Relaxed crystal structures

Bi2O2(BO3) (Cmc21), relaxed in r2SCAN+rVV10:
{"group": "Cmc2_1", "cell": {"a": 13.678, "b": 5.408, "c": 5.432}, "sites": [["Bi", "8b", 0.1574, 0.2297, 0], ["B", "4a", 0, 0.3058, 0.4469], ["O", "4a", 0, 0.4379, 0.9619], ["O", "8b", 0.0884, 0.1871, 0.4344], ["O", "8b", 0.2415, 0.4989, 0.2346]]}
